Relaxed point defects in In2S3 (I41/amd)

Each is one defect in a periodic cell, named by the atoms that it adds and removes. Nearby atoms may have rearranged, and its site needn't be the most stable one. Unless it was free, the lattice is the bulk crystal's, which may come from another functional.

As in place of one S atom (AsIn32S47, charge -1), relaxed in r2SCAN:
80
Lattice="-7.6751 -7.6751 0 7.6751 -7.6751 0 -3.8375 -3.8375 16.3348" pbc="T T T"
In 0 -11.529 0.004
S 1.849 -9.599 0.024
In 0.014 -7.696 0.026
In 0.002 -3.854 0.005
S -1.847 -1.924 0.024
In -0.012 -0.019 0.027
S 1.85 -13.47 0.055
S -1.877 -13.441 0.05
S -1.846 -5.796 0.057
S 1.879 -5.768 0.052
In -3.837 -9.588 1.492
In 3.839 -9.595 1.487
S -0.006 -15.274 2.582
S -0.005 -11.607 2.556
S 0.009 -7.592 2.581
S 0.009 -3.938 2.557
In -1.777 -13.439 2.695
In 1.767 -13.443 2.692
In -1.771 -5.767 2.689
In 1.786 -5.765 2.691
S -3.833 -11.676 2.847
S -3.84 -4.011 2.841
S -3.839 -7.51 2.855
S 3.842 -7.511 2.854
S -2.08 -13.423 5.331
S -5.597 -5.748 5.328
S -2.087 -5.747 5.319
S 2.092 -5.747 5.323
In -3.835 -11.358 5.464
In 3.836 -11.359 5.457
In -3.841 -7.797 5.488
In 3.841 -7.798 5.488
S -5.67 -9.578 5.602
S -2.01 -9.577 5.61
S 2.009 -9.579 5.607
S 5.669 -9.58 5.602
In 0 -13.436 6.7
In 0.001 -5.759 6.664
S -3.838 -11.451 8.094
S 3.838 -11.451 8.092
In -5.763 -9.6 8.142
S -3.835 -7.722 8.125
S 3.832 -7.723 8.126
In -1.915 -1.924 8.142
S -7.676 -11.474 8.167
S 0 -11.452 8.178
In -1.917 -9.589 8.155
In 1.915 -9.592 8.153
S -7.675 -7.729 8.212
S 0.001 -7.72 8.175
In -3.846 -13.407 9.623
In -3.827 -5.729 9.622
S -9.515 -9.636 10.66
S -5.831 -9.637 10.662
S -1.827 -9.578 10.69
S 1.829 -9.58 10.689
In -7.674 -11.392 10.841
In 0.001 -7.807 10.844
S -1.784 -13.388 10.95
S 1.786 -13.39 10.949
In 0.001 -11.372 10.857
In -7.672 -7.839 10.881
S -5.92 -13.435 11
S -1.752 -5.761 10.998
As -0.003 -15.123 13.472
S -7.673 -11.7 13.499
S -0.001 -11.594 13.471
S 0.002 -7.501 13.486
In -2.053 -13.481 13.637
In -5.622 -5.811 13.638
In -5.631 -13.431 13.664
In -2.04 -5.76 13.662
S -3.907 -15.284 13.805
S -3.809 -11.644 13.808
S -3.765 -7.61 13.806
S -3.865 -3.974 13.81
In 0.001 -9.575 14.847
In -7.672 -9.589 14.863
S -5.709 -13.435 16.333
S -1.965 -5.761 16.332

As in place of one S atom (AsIn32S47, charge +1), loosely relaxed in r2SCAN:
80
Lattice="-7.6751 -7.6751 0 7.6751 -7.6751 0 -3.8375 -3.8375 16.3348" pbc="T T T"
In -0.014 -15.331 0.032
S -1.844 -13.399 0.007
S 1.878 -13.44 0.033
In -0.004 -7.657 0.016
S 1.884 -5.762 0.03
In 0.005 -3.85 0.048
S -1.852 -1.917 0.02
S 1.868 -1.912 0.035
S -1.866 -5.753 0.073
In -3.802 -9.574 1.496
In 3.823 -9.591 1.487
S 0.041 -11.58 2.523
S -0.013 -15.236 2.572
In -1.765 -13.372 2.647
S -0.003 -7.571 2.573
S 0.012 -3.923 2.588
In 1.788 -13.442 2.673
In 1.785 -5.758 2.684
In -1.777 -5.736 2.748
S -3.83 -11.661 2.844
S 3.854 -7.477 2.797
S -3.82 -7.501 2.873
S -3.859 -3.989 2.859
S -2.099 -13.425 5.283
S -5.607 -5.764 5.336
S 2.076 -5.722 5.326
S 1.887 -9.432 5.374
In 3.899 -7.784 5.389
S -2.158 -5.71 5.404
In -3.871 -11.361 5.468
In 3.621 -11.307 5.46
In -3.812 -7.818 5.497
S -5.677 -9.57 5.629
S -2.016 -9.608 5.64
S 5.564 -9.677 5.658
In -0.04 -13.513 6.642
In -0.013 -5.641 6.635
In 1.621 -9.264 7.799
S -0.032 -11.463 8.039
S 3.773 -7.682 8.043
S -3.89 -11.473 8.155
S -7.722 -11.445 8.247
In -1.994 -9.707 8.185
In -5.839 -9.598 8.17
In 5.672 -9.59 8.245
S -3.847 -7.836 8.184
S -7.741 -7.743 8.225
S -0.163 -7.602 8.234
As 3.653 -11.359 8.426
In -3.818 -13.466 9.628
In -3.85 -5.909 9.691
S 2.43 -10.187 10.019
In 0.243 -11.567 10.642
S -1.451 -9.659 10.711
S -5.832 -9.633 10.728
S -9.487 -9.563 10.822
In -7.672 -11.351 10.912
In -7.676 -7.855 10.939
In -0.165 -7.555 10.889
S -5.916 -13.514 11.01
S -1.737 -13.421 10.975
S -5.902 -5.924 11.08
S -1.818 -5.696 11.117
S 0.077 -11.66 13.392
S -7.644 -11.697 13.525
S 0.04 -7.526 13.505
S 0 -15.176 13.556
In -2.034 -13.361 13.62
In -5.584 -13.434 13.687
In -5.618 -5.78 13.738
S -3.79 -15.234 13.765
S -3.838 -11.569 13.787
S -3.811 -7.59 13.847
In -2.04 -5.754 13.769
S -3.839 -3.945 13.83
In 0.013 -9.641 14.845
In -7.652 -9.599 14.881
In -3.775 -15.332 16.309
S -5.676 -13.43 16.324
S -1.952 -13.386 16.289

As in place of one S atom (AsIn32S47, charge +3), loosely relaxed in r2SCAN:
80
Lattice="-7.6751 -7.6751 0 7.6751 -7.6751 0 -3.8375 -3.8375 16.3348" pbc="T T T"
S 1.855 -5.714 0.033
S -1.824 -13.517 0.068
S 1.81 -13.453 0.065
In -0.125 -11.428 0.067
S -2.023 -9.565 0.143
S 1.784 -9.565 0.053
In -0.132 -7.641 0.064
S -1.854 -5.603 0.117
In 3.887 -9.516 1.318
In -4.226 -9.549 1.6
In 2.141 -13.166 2.643
S 0.028 -11.86 2.613
S 0.022 -7.409 2.602
S 0.229 -3.788 2.582
In -1.926 -13.396 2.714
In 1.958 -5.786 2.661
S -3.767 -11.723 2.812
S -3.777 -7.35 2.812
In -1.756 -5.631 2.798
S 3.963 -7.563 2.862
S -3.671 -3.808 2.868
As -6.585 -9.4 3.179
S -2.023 -13.499 5.329
S -5.734 -9.655 5.286
S -5.566 -5.778 5.279
S 2.142 -5.774 5.315
In -3.819 -7.768 5.422
S -2.041 -5.704 5.383
In -3.797 -11.45 5.454
In 3.863 -11.37 5.61
S -2.073 -9.592 5.572
S 2.028 -9.613 5.646
In 3.855 -7.837 5.584
S 5.69 -9.599 5.697
In 0.055 -13.463 6.72
In 0.081 -5.724 6.726
S -3.904 -11.407 8.095
In -1.913 -9.582 8.131
S -3.92 -7.788 8.061
S -0.037 -11.473 8.173
S 3.83 -11.474 8.191
S -7.601 -11.408 8.219
In -9.586 -9.591 8.231
In 1.898 -9.608 8.194
S -7.63 -7.773 8.219
S -0.001 -7.729 8.17
S 3.83 -7.723 8.195
In -5.746 -9.587 8.449
In -3.917 -5.815 9.637
In -3.911 -13.394 9.672
S -1.861 -9.576 10.667
S 1.797 -9.625 10.726
In -0.069 -11.375 10.841
S -9.514 -9.616 10.754
In 0.016 -7.832 10.834
In -7.665 -11.376 10.909
S -5.859 -9.571 10.926
In -7.747 -7.815 10.921
S -1.753 -5.796 10.887
S 1.65 -13.466 10.951
S -5.961 -13.422 11.071
S -1.831 -13.415 11.051
In -2.149 -5.821 13.417
S -3.925 -3.933 13.366
S -7.752 -11.673 13.534
S -0.063 -11.689 13.506
S -0.048 -7.527 13.492
S -0.103 -15.163 13.571
S -3.926 -7.626 13.646
In -5.707 -5.8 13.556
In -2.168 -13.39 13.686
In -5.739 -13.412 13.778
S -3.937 -15.236 13.886
S -3.959 -11.577 13.882
In -0.022 -9.604 14.835
In -7.659 -9.592 14.879
In 3.85 -11.366 15.773
S -2.102 -5.636 16.075
In -3.784 -7.634 16.159
S -5.574 -5.648 16.27

As in place of one S atom (AsIn32S47, charge +2, atomic moments summing to 0.6 μB), loosely relaxed in r2SCAN:
80
Lattice="-7.6751 -7.6751 0 7.6751 -7.6751 0 -3.8375 -3.8375 16.3348" pbc="T T T"
S -2.023 -13.293 0.052
S -1.887 -5.756 0.058
S 1.843 -5.689 0.067
S -5.794 -9.436 0.355
In -3.613 -9.573 1.544
In 3.82 -9.601 1.452
As -7.007 -8.381 1.978
S 0.037 -11.947 2.543
S -0.01 -3.844 2.537
S 0.038 -7.527 2.558
In -5.646 -5.862 2.587
In -2.059 -13.241 2.707
In 1.782 -5.722 2.727
S 3.924 -7.511 2.829
In -1.738 -5.698 2.76
S -3.82 -3.986 2.834
S -3.922 -11.59 2.934
S -3.655 -7.521 2.906
S -2.073 -13.461 5.317
S -5.586 -5.817 5.258
S 2.106 -5.763 5.328
S -2.076 -5.738 5.358
In 3.801 -11.387 5.497
In 3.848 -7.832 5.517
In -3.84 -11.389 5.618
S 2.003 -9.59 5.612
S 5.653 -9.621 5.606
In -3.803 -7.822 5.563
S -5.644 -9.589 5.66
S -2.002 -9.625 5.67
In 0.031 -13.436 6.674
In 0.017 -5.759 6.701
S 3.81 -11.461 8.121
S 3.842 -7.741 8.146
S -7.66 -11.46 8.191
S 0.014 -11.47 8.187
S -3.838 -11.448 8.202
In -5.772 -9.569 8.203
In -1.893 -9.595 8.209
In 1.908 -9.578 8.172
S -7.697 -7.733 8.177
S -3.831 -7.739 8.171
S 0.009 -7.72 8.212
In -1.918 -1.955 8.152
In -3.852 -5.741 9.63
In -3.847 -13.457 9.661
S -9.531 -9.627 10.698
S -5.872 -9.577 10.745
S -1.816 -9.592 10.745
S 1.833 -9.596 10.728
In -7.671 -11.37 10.834
In 0.006 -11.371 10.839
In -7.737 -7.832 10.818
In 0.013 -7.819 10.87
S 1.727 -13.45 10.972
S -5.933 -13.438 11.028
S -1.759 -13.432 11.009
S -1.76 -5.742 10.976
S -0.023 -15.2 13.459
S -7.694 -11.69 13.525
S -0.022 -11.671 13.487
S -0.039 -7.444 13.535
In -5.655 -5.846 13.537
In -2.087 -5.623 13.525
In -5.602 -13.455 13.633
In -2.068 -13.398 13.62
S 3.727 -11.574 13.661
S -3.813 -15.266 13.785
S -3.86 -11.588 13.79
S -3.734 -7.522 13.829
In -7.666 -9.576 14.841
In -0.127 -9.577 14.778
In 3.403 -11.35 16.085
S -5.812 -5.824 16.191
S -2 -17.307 16.303
In -3.75 -15.348 16.32
S -5.598 -13.445 16.33
S -1.997 -13.407 16.326
In -3.827 -11.455 16.329
In -3.917 -7.685 16.331

As in place of one S atom (AsIn32S47, atomic moments summing to 0.6 μB), relaxed in r2SCAN:
80
Lattice="-7.6751 -7.6751 0 7.6751 -7.6751 0 -3.8375 -3.8375 16.3348" pbc="T T T"
S 1.909 -13.436 0.005
S -1.858 -5.778 0.009
S 1.858 -5.778 0.012
S 5.764 -5.766 0.003
In 0.004 -0.044 0.005
In -3.805 -9.611 1.446
In 3.804 -9.613 1.442
S 0.003 -11.728 2.507
S 0.001 -7.586 2.541
S -0.001 -3.913 2.517
As 0.005 -15.285 2.634
In -1.917 -13.454 2.678
In -5.754 -5.773 2.678
In -1.767 -5.758 2.673
In 1.767 -5.756 2.673
S -3.859 -11.675 2.848
S -3.749 -7.549 2.845
S 3.749 -7.549 2.842
S -3.814 -3.998 2.848
S -2.075 -5.739 5.315
S 2.07 -5.739 5.317
S -2.125 -13.41 5.358
S -5.553 -5.733 5.359
In -3.845 -11.365 5.502
In 3.839 -11.365 5.502
In -3.821 -7.795 5.497
In 3.815 -7.796 5.494
S -5.66 -9.572 5.615
S -2.011 -9.591 5.631
S 2.004 -9.589 5.63
S 5.654 -9.571 5.621
In -0.001 -13.414 6.659
In -0.002 -5.746 6.688
S -3.856 -11.44 8.143
S 3.845 -11.441 8.144
S -3.835 -7.713 8.144
S 3.825 -7.721 8.141
In -1.919 -17.245 8.167
S -0.007 -11.456 8.191
S -7.676 -11.441 8.182
In -5.767 -9.566 8.16
In -1.923 -9.592 8.169
In 1.909 -9.594 8.169
S -7.678 -7.708 8.181
S -0.005 -7.718 8.19
In -3.843 -13.42 9.639
In -3.839 -5.742 9.646
S -9.501 -9.577 10.706
S -5.854 -9.575 10.702
S -1.828 -9.584 10.706
S 1.821 -9.586 10.708
In -7.675 -11.36 10.84
In -7.677 -7.796 10.838
In -0.003 -7.8 10.837
In -0.004 -11.366 10.853
S -5.928 -13.421 10.99
S -1.757 -13.421 10.992
S 1.756 -13.414 11.005
S -1.757 -5.739 11.003
S 0.006 -15.176 13.462
S -7.667 -11.672 13.474
S -0.012 -11.677 13.481
S -0.009 -7.503 13.462
In -5.621 -13.439 13.626
In -2.061 -13.445 13.626
In -2.055 -5.752 13.637
In -5.62 -5.749 13.641
S -3.843 -15.274 13.742
S -3.839 -11.619 13.775
S -3.839 -7.584 13.756
S -3.836 -3.925 13.809
In -7.659 -9.581 14.823
In -0.017 -9.581 14.824
In -3.842 -15.428 16.279
S -5.674 -13.466 16.288
S -2.006 -13.469 16.29
In -3.837 -11.531 16.322
In -3.839 -7.697 16.296
S -5.744 -5.817 16.284
S -1.93 -5.816 16.284
